Relaxed structures from a DFT study of interstitial H near the interface of SiO2 on Si(001) (model 2)

They can include metastable forms and reference structures, such as a clean host or a free molecule. Learned potentials proposed many of the starting structures, and made any amorphous part.

A periodic cell (H7O84Si167, charge -1), relaxed in r2SCAN:
258
Lattice="12.1738 0 0 0 12.1738 0 0.0833 -0.0539 29.9199" pbc="T T T"
H 12.032 8.156 0.01
Si 9.011 6.958 0.232
Si 6.929 10.778 0.517
Si 4.109 5.281 0.678
O 7.725 7.844 0.698
Si 0.975 0.452 0.826
O 8.621 5.53 0.896
H 9.336 9.822 0.967
H 3.518 1.276 1.133
Si 10.062 2.968 1.092
O 3.876 6.832 1.073
Si 11.101 7.793 1.093
Si 4.911 1.783 1.231
Si 0.009 4.109 1.216
O 2.079 11.465 1.178
Si 10.988 11.675 1.215
Si 7.289 8.875 1.917
O 2.993 9.126 1.91
Si 6.115 0.056 2.218
Si 8.742 4.573 2.219
Si 1.154 2.37 2.302
Si 4.743 3.785 2.376
Si 12.036 6.097 2.44
Si 3.544 7.674 2.434
Si 10.998 9.712 2.435
Si 9.956 1.12 2.484
Si 2.518 10.59 2.486
Si 6.747 4.288 3.535
Si 5.593 8.023 3.521
Si 7.936 0.653 3.615
Si 9.041 9.207 3.589
Si 4.35 11.521 3.646
Si 2.964 3.037 3.692
Si 1.783 6.692 3.698
Si 10.273 5.466 3.812
Si 0.636 10.229 3.841
Si 11.664 1.821 3.876
Si 6.13 6.142 4.901
Si 3.673 1.188 4.992
Si 7.318 2.477 4.975
Si 9.638 7.369 5.029
Si 4.936 9.726 5.033
Si 8.493 10.992 5.011
Si 2.393 4.865 5.057
Si 0.064 12.117 5.135
Si 10.981 3.667 5.152
Si 1.229 8.443 5.176
Si 5.497 1.843 6.349
Si 4.295 5.495 6.315
Si 1.894 0.583 6.434
Si 9.117 3.042 6.417
Si 7.864 6.716 6.401
Si 11.501 7.895 6.427
Si 3.106 9.101 6.417
Si 6.711 10.369 6.409
Si 10.338 11.55 6.395
Si 0.619 4.286 6.489
Si 6.101 0.022 7.74
Si 4.887 3.671 7.718
Si 9.742 1.202 7.758
Si 1.251 2.416 7.781
Si 8.505 4.882 7.759
Si 12.145 6.103 7.82
Si 3.688 7.282 7.758
Si 7.285 8.539 7.771
Si 10.94 9.739 7.776
Si 2.486 10.932 7.781
Si 7.926 0.594 9.112
Si 11.584 1.789 9.121
Si 3.073 3.049 9.12
Si 6.694 4.26 9.126
Si 1.837 6.724 9.126
Si 5.474 7.925 9.14
Si 9.114 9.129 9.126
Si 0.622 10.341 9.116
Si 4.298 11.581 9.125
Si 10.322 5.469 9.155
Si 3.671 1.213 10.496
Si 7.293 2.399 10.468
Si 10.945 3.608 10.468
Si 2.447 4.884 10.462
Si 6.107 6.106 10.482
Si 9.73 7.324 10.492
Si 1.229 8.544 10.509
Si 4.876 9.766 10.496
Si 8.531 10.954 10.492
Si 12.196 12.142 10.512
Si 9.12 2.968 11.819
Si 0.605 4.256 11.792
Si 4.279 5.49 11.82
Si 6.702 10.376 11.848
Si 1.862 0.573 11.877
Si 5.488 1.8 11.87
Si 7.917 6.737 11.858
Si 11.549 7.945 11.857
Si 3.048 9.194 11.87
Si 10.366 11.511 11.874
Si 1.25 2.447 13.143
Si 8.504 4.831 13.099
Si 12.127 6.076 13.134
Si 3.692 7.342 13.144
Si 9.714 1.142 13.215
Si 4.906 3.665 13.179
Si 7.355 8.606 13.225
Si 10.983 9.727 13.326
Si 6.037 12.134 13.267
Si 2.433 10.951 13.353
Si 1.807 6.742 14.382
Si 11.6 1.8 14.456
Si 3.084 3.043 14.503
Si 6.743 4.272 14.533
Si 10.275 5.432 14.471
Si 5.521 7.963 14.517
Si 7.872 0.523 14.602
Si 9.14 9.168 14.709
Si 0.602 10.351 14.77
Si 4.271 11.505 14.755
Si 2.543 4.984 15.697
Si 10.972 3.604 15.785
Si 6.356 6.206 15.821
Si 7.399 2.448 15.857
Si 9.406 7.116 15.877
Si 12.148 0.147 16.023
Si 3.667 1.287 15.964
Si 1.164 8.352 15.976
Si 4.861 9.571 16.123
Si 8.488 10.986 16.16
O 7.871 6.657 16.444
Si 0.611 4.486 16.957
Si 4.224 6.033 17.036
Si 11.492 7.292 17.13
Si 5.565 1.987 17.201
Si 9.349 2.609 17.192
Si 10.097 0.278 17.253
Si 1.795 0.912 17.346
Si 3.212 8.224 17.3
Si 6.752 9.953 17.548
O 12.127 5.858 17.61
O 5.313 3.327 18.092
H 2.165 11.956 18.235
O 6.026 0.843 18.253
Si 1.456 2.997 18.515
O 11.346 8.1 18.526
O 9.13 3.381 18.651
Si 4.265 4.4 18.705
O 3.001 8.527 18.907
O 2.886 3.605 19.043
Si 6.021 11.602 19.02
O 9.891 10.161 19.192
O 8.844 7.832 19.417
Si 7.29 8.382 19.352
Si 10.475 11.656 19.407
O 6.262 7.114 19.506
Si 10.247 8.64 19.556
O 4.525 11.365 19.612
O 0.47 2.912 19.8
O 12.05 11.684 19.844
O 4.874 4.932 20.106
Si 8.897 3.209 20.25
O 7.055 11.695 20.27
O 7.881 1.981 20.498
Si 2.944 8.329 20.517
H 7.081 9.197 20.571
O 9.637 0.073 20.666
Si 5.386 6.358 20.664
O 2.321 0.021 20.791
Si 8.108 0.473 21.035
O 10.306 2.869 20.96
O 8.249 4.501 20.987
O 4.08 7.267 21.005
O 1.448 7.903 20.959
O 10.976 8.645 20.986
Si 3.655 11.276 20.969
Si 11.889 2.731 21.209
O 3.253 9.739 21.227
Si 0.745 12.085 21.166
Si 12.198 7.89 21.736
O 0.159 1.286 21.778
O 11.717 6.351 21.805
O 6.316 5.991 21.945
O 4.56 11.756 22.208
O 0.12 3.828 22.302
Si 7.349 4.785 22.323
O 0.645 10.931 22.263
H 7.921 0.361 22.483
O 6.602 3.406 22.759
Si 12.01 5.267 22.957
O 0.109 8.608 23.194
Si 12.197 10.194 23.546
O 8.255 5.223 23.595
O 1.161 5.767 23.709
O 10.678 10.731 23.724
Si 4.595 0.022 23.761
O 4.964 1.588 23.765
O 10.816 5.283 24.026
Si 6.127 2.64 24.113
O 3.133 11.908 24.389
Si 9.425 4.795 24.645
O 5.707 11.402 24.602
O 7.338 1.841 24.845
O 9.535 3.187 24.794
O 0.934 10.524 24.847
O 8.198 10.654 24.803
O 6.316 8.893 24.946
O 3.25 5.197 24.993
O 5.603 6.364 24.956
Si 9.732 11.099 24.994
O 5.52 3.756 25.097
O 9.693 0.545 25.159
Si 1.667 5.384 25.183
Si 6.711 10.405 25.364
Si 8.842 1.891 25.469
Si 4.751 5.101 25.506
Si 2.367 10.98 25.466
O 0.983 3.962 25.601
O 3.262 9.684 25.837
Si 6.037 7.619 25.881
O 9.206 5.499 26.086
O 1.297 6.603 26.181
O 10.371 10.199 26.16
O 2.94 2.482 26.52
O 7.366 7.267 26.725
O 0.47 1.556 26.828
Si 1.399 2.905 26.768
O 4.84 7.929 26.92
O 2.163 11.766 26.856
O 6.604 10.558 26.985
O 8.79 2.101 27.06
O 4.724 5.172 27.12
H 3.633 2.581 27.183
Si 8.267 6.051 27.287
Si 3.694 9.004 27.257
O 12.031 8.501 27.431
Si 11.138 9.879 27.54
Si 1.081 7.423 27.567
Si 0.923 0.225 27.677
O 7.297 4.827 27.747
O 12.037 11.199 27.843
O 2.416 8.279 27.919
O 5.436 2.934 28.094
O 1.188 3.693 28.145
O 5.435 0.329 28.244
Si 5.767 4.524 28.16
O 4.333 10.093 28.274
Si 5.751 10.898 28.364
O 9.122 6.619 28.537
O 9.261 0.006 28.582
Si 8.887 1.566 28.58
O 0.898 6.273 28.711
O 10.011 9.726 28.679
Si 5.857 1.678 29.048
O 1.331 0.742 29.161
O 7.449 1.768 29.298
Si 1.309 4.796 29.301
O 9.881 2.542 29.419
O 5.488 5.154 29.612
Si 9.372 10.888 29.717
O 2.876 4.761 29.771

A periodic cell (H7O84Si167, charge -1), relaxed in r2SCAN:
258
Lattice="12.1738 0 0 0 12.1738 0 0.0833 -0.0539 29.9199" pbc="T T T"
H 12.08 8.155 0.054
Si 9.036 6.931 0.229
O 7.835 7.948 0.647
Si 7.055 10.784 0.567
Si 4.122 5.254 0.684
Si 0.942 0.407 0.832
Si 10.134 3.037 1.03
O 8.538 5.586 0.977
H 8.588 0.936 1.125
H 3.562 1.238 1.1
O 3.867 6.802 1.081
Si 11.137 7.742 1.108
Si 4.951 1.756 1.227
Si 0.055 4.127 1.222
O 2.078 11.443 1.161
Si 10.954 11.621 1.251
Si 7.31 8.851 1.937
O 2.984 9.101 1.904
Si 8.76 4.56 2.237
Si 6.156 0.053 2.256
Si 9.723 1.114 2.253
Si 1.089 2.326 2.32
Si 4.736 3.749 2.381
Si 3.54 7.653 2.438
Si 12.053 6.072 2.483
Si 10.987 9.652 2.47
Si 2.512 10.568 2.474
Si 6.751 4.241 3.546
Si 5.592 7.994 3.521
Si 9.027 9.18 3.63
Si 4.35 11.492 3.634
Si 7.927 0.623 3.71
Si 2.932 2.989 3.678
Si 1.794 6.68 3.724
Si 11.521 1.776 3.815
Si 10.277 5.438 3.839
Si 0.625 10.223 3.838
Si 6.132 6.106 4.901
Si 3.662 1.158 4.989
Si 7.297 2.456 5.022
Si 9.637 7.338 5.048
Si 4.936 9.706 5.033
Si 2.384 4.826 5.056
Si 8.485 10.961 5.066
Si 0.017 12.124 5.106
Si 10.974 3.616 5.153
Si 1.219 8.434 5.183
Si 4.286 5.464 6.314
Si 1.866 0.551 6.41
Si 5.47 1.822 6.371
Si 9.111 3.024 6.436
Si 7.855 6.689 6.413
Si 11.496 7.88 6.442
Si 3.1 9.088 6.42
Si 6.696 10.333 6.435
Si 10.34 11.523 6.418
Si 0.603 4.258 6.485
Si 4.868 3.65 7.735
Si 6.087 -0.001 7.753
Si 9.733 1.181 7.769
Si 1.241 2.388 7.773
Si 8.498 4.86 7.775
Si 12.142 6.078 7.823
Si 3.675 7.258 7.754
Si 7.27 8.506 7.79
Si 10.94 9.718 7.797
Si 2.475 10.919 7.783
Si 7.916 0.573 9.121
Si 11.579 1.768 9.126
Si 3.052 3.026 9.128
Si 6.682 4.239 9.136
Si 1.828 6.705 9.132
Si 9.105 9.108 9.136
Si 0.622 10.321 9.13
Si 4.284 11.561 9.135
Si 10.317 5.453 9.163
Si 5.455 7.897 9.151
Si 3.661 1.195 10.505
Si 7.284 2.379 10.477
Si 10.94 3.589 10.473
Si 2.433 4.864 10.469
Si 6.092 6.083 10.494
Si 9.725 7.307 10.501
Si 1.228 8.525 10.52
Si 4.866 9.745 10.503
Si 8.522 10.935 10.501
Si 12.191 12.125 10.521
Si 9.113 2.951 11.824
Si 0.594 4.24 11.802
Si 4.265 5.468 11.831
Si 1.854 0.556 11.888
Si 5.479 1.783 11.878
Si 7.908 6.719 11.863
Si 11.543 7.93 11.865
Si 3.042 9.176 11.882
Si 6.692 10.357 11.854
Si 10.359 11.494 11.881
Si 8.498 4.816 13.105
Si 12.118 6.062 13.143
Si 9.709 1.127 13.221
Si 1.245 2.431 13.153
Si 4.897 3.646 13.191
Si 3.685 7.324 13.155
Si 7.35 8.59 13.231
Si 10.977 9.712 13.334
Si 6.03 12.117 13.274
Si 2.427 10.936 13.363
Si 1.797 6.728 14.393
Si 11.594 1.786 14.464
Si 3.077 3.027 14.516
Si 6.737 4.26 14.539
Si 10.267 5.419 14.479
Si 5.517 7.948 14.522
Si 7.867 0.51 14.609
Si 9.134 9.155 14.718
Si 0.595 10.338 14.779
Si 4.264 11.495 14.763
Si 2.535 4.971 15.706
Si 10.966 3.592 15.792
Si 6.351 6.193 15.829
Si 7.395 2.437 15.861
Si 9.399 7.103 15.886
Si 12.145 0.136 16.032
Si 3.663 1.274 15.979
Si 1.155 8.34 15.985
Si 4.858 9.561 16.123
Si 8.486 10.977 16.168
O 7.864 6.644 16.455
Si 0.604 4.474 16.967
Si 4.217 6.024 17.04
Si 11.484 7.279 17.144
Si 5.564 1.982 17.209
Si 9.344 2.596 17.198
Si 10.096 0.269 17.264
Si 3.21 8.218 17.297
Si 1.789 0.9 17.36
O 12.119 5.845 17.621
Si 6.745 9.95 17.552
O 5.311 3.323 18.1
O 6.036 0.844 18.264
H 2.154 11.942 18.25
Si 1.452 2.989 18.527
O 11.334 8.081 18.544
O 9.125 3.368 18.658
Si 4.26 4.394 18.709
O 3.009 8.541 18.902
O 2.884 3.595 19.049
Si 6.024 11.602 19.028
O 9.898 10.162 19.199
O 8.832 7.841 19.439
Si 7.277 8.384 19.355
Si 10.483 11.655 19.422
O 6.253 7.11 19.492
Si 10.24 8.64 19.569
O 4.529 11.379 19.627
O 0.474 2.915 19.821
O 12.055 11.679 19.874
O 4.864 4.932 20.111
Si 8.895 3.206 20.257
O 7.064 11.69 20.275
O 7.881 1.979 20.52
Si 2.945 8.34 20.509
H 7.048 9.19 20.577
O 9.643 0.072 20.68
Si 5.376 6.362 20.655
O 2.328 0.038 20.81
O 1.446 7.917 20.942
Si 8.111 0.467 21.046
O 10.305 2.877 20.971
O 8.242 4.504 20.982
O 4.075 7.274 21
O 10.972 8.654 21
Si 3.658 11.284 20.981
Si 11.887 2.738 21.226
O 3.249 9.747 21.227
Si 0.753 12.095 21.189
Si 12.204 7.897 21.73
O 0.157 1.294 21.798
O 11.731 6.356 21.792
O 6.311 6.007 21.937
O 4.563 11.744 22.229
O 0.112 3.836 22.324
Si 7.343 4.803 22.313
O 0.674 10.95 22.297
H 7.921 0.348 22.493
O 6.593 3.43 22.764
Si 12.013 5.286 22.959
O 0.134 8.606 23.193
O 8.252 5.258 23.578
Si 12.236 10.186 23.567
O 1.158 5.792 23.716
Si 4.607 0.021 23.777
O 4.978 1.587 23.767
O 10.719 10.722 23.762
O 10.815 5.337 24.025
Si 6.125 2.655 24.113
O 3.146 11.925 24.416
O 9.558 3.181 24.645
Si 9.427 4.798 24.606
O 5.717 11.399 24.623
O 7.347 1.862 24.837
O 8.213 10.652 24.766
O 0.976 10.488 24.875
O 3.241 5.221 24.998
O 5.605 6.368 24.956
O 6.343 8.885 24.966
Si 9.74 11.097 25
O 5.501 3.757 25.103
O 9.694 0.544 25.155
Si 1.659 5.417 25.193
Si 8.875 1.923 25.4
Si 6.738 10.401 25.36
Si 4.742 5.112 25.506
Si 2.395 10.989 25.496
O 0.97 3.998 25.615
Si 6.057 7.606 25.893
O 3.333 9.729 25.883
O 9.192 5.425 26.081
O 1.298 6.646 26.189
O 10.329 10.192 26.197
O 2.923 2.496 26.535
O 7.385 7.227 26.73
O 0.463 1.574 26.827
Si 1.386 2.93 26.774
O 4.866 7.925 26.938
O 2.157 11.775 26.882
O 8.884 2.25 26.968
O 6.682 10.558 26.987
O 4.71 5.196 27.119
H 3.626 2.639 27.182
Si 8.261 5.987 27.286
Si 3.746 9.021 27.293
O 12.022 8.519 27.49
Si 1.101 7.454 27.587
Si 11.124 9.892 27.565
Si 0.909 0.245 27.68
O 7.268 4.778 27.733
O 12.011 11.224 27.834
O 2.431 8.327 27.926
O 5.311 2.94 28.096
O 1.16 3.712 28.152
Si 5.731 4.515 28.158
O 5.497 0.311 28.258
O 4.434 10.071 28.326
Si 5.85 10.889 28.376
O 9.289 0.189 28.489
Si 8.903 1.766 28.501
O 9.127 6.538 28.543
O 0.944 6.297 28.724
O 9.985 9.818 28.729
Si 5.85 1.702 29.021
O 7.435 1.945 29.13
O 1.286 0.74 29.175
O 9.885 2.737 29.338
Si 1.337 4.81 29.306
O 5.504 5.151 29.617
Si 9.407 11.133 29.593
O 2.912 4.74 29.737

A periodic cell (H7O84Si167, charge -1), relaxed in r2SCAN:
258
Lattice="12.1738 0 0 0 12.1738 0 0.0833 -0.0539 29.9199" pbc="T T T"
H 8.247 10.908 0.023
H 12.138 8.181 0.055
Si 9.053 7.082 0.257
O 7.901 8.179 0.611
Si 4.075 5.239 0.682
Si 1.008 0.42 0.813
Si 5.711 10.363 0.83
H 3.536 1.287 1.012
Si 10.014 3.092 1.067
O 8.486 5.785 1.055
O 3.769 6.773 1.088
Si 11.181 7.802 1.112
Si 4.937 1.732 1.248
Si 0.011 4.121 1.224
O 2.091 11.427 1.171
Si 10.999 11.69 1.256
Si 7.205 8.93 1.928
O 2.811 9.035 1.981
Si 8.685 4.671 2.24
Si 1.133 2.351 2.296
Si 6.01 12.139 2.298
Si 9.889 1.185 2.423
Si 4.721 3.742 2.377
Si 12.04 6.087 2.479
Si 3.497 7.629 2.457
Si 10.986 9.702 2.482
Si 2.506 10.56 2.495
Si 5.567 7.971 3.522
Si 7.891 0.642 3.584
Si 6.708 4.277 3.556
Si 8.988 9.216 3.583
Si 2.941 3.005 3.703
Si 4.27 11.516 3.725
Si 11.614 1.814 3.847
Si 10.253 5.472 3.832
Si 1.769 6.662 3.753
Si 0.615 10.253 3.854
Si 6.083 6.118 4.932
Si 7.285 2.453 4.971
Si 9.606 7.381 5.029
Si 4.902 9.69 5.036
Si 8.467 11.003 5.008
Si 3.607 1.177 5.053
Si 2.36 4.824 5.085
Si 12.177 12.127 5.144
Si 10.944 3.652 5.153
Si 1.186 8.441 5.184
Si 4.259 5.466 6.342
Si 5.464 1.833 6.362
Si 9.077 3.032 6.42
Si 7.834 6.71 6.404
Si 11.463 7.894 6.439
Si 3.068 9.088 6.426
Si 6.678 10.36 6.401
Si 10.292 11.549 6.412
Si 1.826 0.585 6.468
Si 0.578 4.26 6.504
Si 6.069 0.009 7.743
Si 4.861 3.653 7.74
Si 9.705 1.201 7.772
Si 1.201 2.408 7.817
Si 8.482 4.879 7.763
Si 12.112 6.094 7.823
Si 3.648 7.268 7.767
Si 7.258 8.536 7.772
Si 10.907 9.736 7.788
Si 2.447 10.922 7.789
Si 7.89 0.587 9.121
Si 11.54 1.782 9.149
Si 3.042 3.036 9.136
Si 6.671 4.257 9.134
Si 1.802 6.711 9.136
Si 5.443 7.92 9.139
Si 9.082 9.124 9.135
Si 0.59 10.332 9.128
Si 4.264 11.574 9.128
Si 10.293 5.463 9.164
Si 3.643 1.201 10.507
Si 7.267 2.395 10.477
Si 10.913 3.607 10.486
Si 2.418 4.875 10.473
Si 6.081 6.105 10.486
Si 9.705 7.321 10.5
Si 1.2 8.535 10.518
Si 4.847 9.759 10.499
Si 8.503 10.95 10.501
Si 12.167 12.133 10.527
Si 9.091 2.965 11.833
Si 0.579 4.251 11.804
Si 4.254 5.487 11.825
Si 1.836 0.564 11.889
Si 5.462 1.796 11.877
Si 7.891 6.734 11.863
Si 11.523 7.939 11.867
Si 3.022 9.187 11.876
Si 6.673 10.371 11.853
Si 10.339 11.502 11.886
Si 8.481 4.832 13.108
Si 12.106 6.073 13.146
Si 9.693 1.137 13.223
Si 1.231 2.442 13.151
Si 4.884 3.663 13.185
Si 3.67 7.338 13.151
Si 7.333 8.604 13.23
Si 10.963 9.721 13.336
Si 6.014 12.13 13.273
Si 2.412 10.944 13.363
Si 1.786 6.74 14.394
Si 11.582 1.794 14.461
Si 3.065 3.041 14.51
Si 6.721 4.273 14.538
Si 10.255 5.429 14.481
Si 5.5 7.96 14.521
Si 7.851 0.519 14.606
Si 9.121 9.162 14.714
Si 0.583 10.346 14.781
Si 4.25 11.504 14.763
Si 2.529 4.982 15.705
Si 10.959 3.599 15.788
Si 6.337 6.205 15.829
Si 7.384 2.448 15.855
Si 9.387 7.114 15.888
Si 12.136 0.146 16.029
Si 3.651 1.289 15.974
Si 1.147 8.349 15.99
Si 4.845 9.569 16.127
Si 8.476 10.984 16.159
O 7.852 6.655 16.454
Si 0.599 4.477 16.962
Si 4.209 6.033 17.045
Si 11.477 7.283 17.143
Si 10.082 0.278 17.249
Si 5.556 1.993 17.203
Si 9.335 2.604 17.188
Si 3.2 8.224 17.31
Si 1.782 0.912 17.359
Si 6.745 9.95 17.54
O 12.108 5.846 17.612
O 5.311 3.332 18.099
H 2.159 11.95 18.238
O 6.027 0.849 18.25
Si 1.453 3.001 18.529
O 9.119 3.373 18.649
O 11.34 8.071 18.552
Si 4.264 4.404 18.714
O 2.995 8.53 18.918
O 2.887 3.606 19.049
Si 6.026 11.602 19.006
O 9.929 10.166 19.188
O 8.836 7.858 19.441
Si 7.279 8.393 19.354
Si 10.489 11.67 19.401
O 6.26 7.116 19.494
Si 10.251 8.644 19.572
O 4.53 11.36 19.595
O 0.482 2.943 19.828
O 12.069 11.73 19.825
O 4.876 4.937 20.115
Si 8.898 3.204 20.249
O 7.071 11.691 20.248
O 7.878 1.981 20.512
Si 2.951 8.337 20.528
H 7.044 9.203 20.571
O 9.646 0.073 20.663
Si 5.393 6.366 20.663
O 2.349 0.036 20.805
Si 8.113 0.466 21.028
O 10.307 2.848 20.95
O 8.271 4.51 20.978
O 4.089 7.275 21.012
O 1.455 7.919 20.982
O 10.977 8.65 21.005
Si 3.681 11.281 20.965
Si 11.886 2.737 21.224
O 3.266 9.749 21.234
Si 0.766 12.104 21.154
O 0.18 1.296 21.788
O 11.736 6.365 21.838
Si 12.205 7.906 21.756
O 6.342 6.013 21.936
O 0.644 10.925 22.22
O 4.628 11.749 22.18
O 0.073 3.829 22.337
Si 7.383 4.815 22.317
H 7.921 0.336 22.473
O 6.628 3.443 22.758
Si 12.036 5.28 22.986
O 0.111 8.633 23.213
Si 12.198 10.228 23.525
O 8.312 5.266 23.572
Si 4.648 0.009 23.736
O 5.017 1.577 23.743
O 1.235 5.729 23.686
O 10.683 10.779 23.702
Si 6.176 2.633 24.091
O 10.873 5.351 24.094
O 3.165 11.899 24.317
Si 9.459 4.84 24.648
O 5.721 11.379 24.619
O 9.579 3.224 24.737
O 7.407 1.816 24.767
O 0.923 10.604 24.821
O 8.231 10.713 24.823
O 3.353 5.18 24.967
O 5.72 6.326 24.977
O 6.408 8.89 24.972
Si 9.769 11.139 24.995
O 5.6 3.716 25.126
Si 1.765 5.331 25.147
O 9.757 0.583 25.203
Si 8.887 1.935 25.423
Si 6.755 10.417 25.397
Si 2.396 10.983 25.399
Si 4.842 5.072 25.522
O 1.087 3.903 25.552
O 3.202 9.616 25.714
Si 6.098 7.609 25.89
O 9.201 5.504 26.104
O 10.421 10.203 26.137
O 1.377 6.52 26.169
O 3.013 2.551 26.612
O 0.545 1.524 26.807
Si 1.442 2.895 26.776
O 7.391 7.281 26.802
O 4.838 7.911 26.849
O 2.282 11.789 26.793
O 8.765 2.249 26.997
O 6.672 10.576 27.017
O 4.8 5.144 27.134
Si 3.686 8.991 27.144
H 3.643 2.478 27.335
Si 8.306 6.065 27.341
O 12.072 8.421 27.336
Si 11.274 9.833 27.449
Si 1.139 7.364 27.529
Si 1.034 0.199 27.637
O 7.357 4.848 27.847
O 12.201 11.122 27.761
O 2.442 8.26 27.867
O 1.095 3.69 28.125
O 4.293 10.153 28.067
O 5.56 2.923 28.172
Si 5.819 4.522 28.213
O 5.442 0.328 28.252
O 9.607 0.229 28.387
Si 5.731 10.882 28.37
Si 8.963 1.711 28.497
O 9.184 6.631 28.582
O 0.929 6.263 28.708
O 10.203 9.775 28.664
O 1.371 0.699 29.144
Si 5.945 1.625 29.085
O 7.555 1.591 29.274
Si 1.305 4.773 29.29
O 9.845 2.753 29.367
Si 9.687 11.135 29.437
O 5.479 5.169 29.645
O 2.883 4.683 29.721
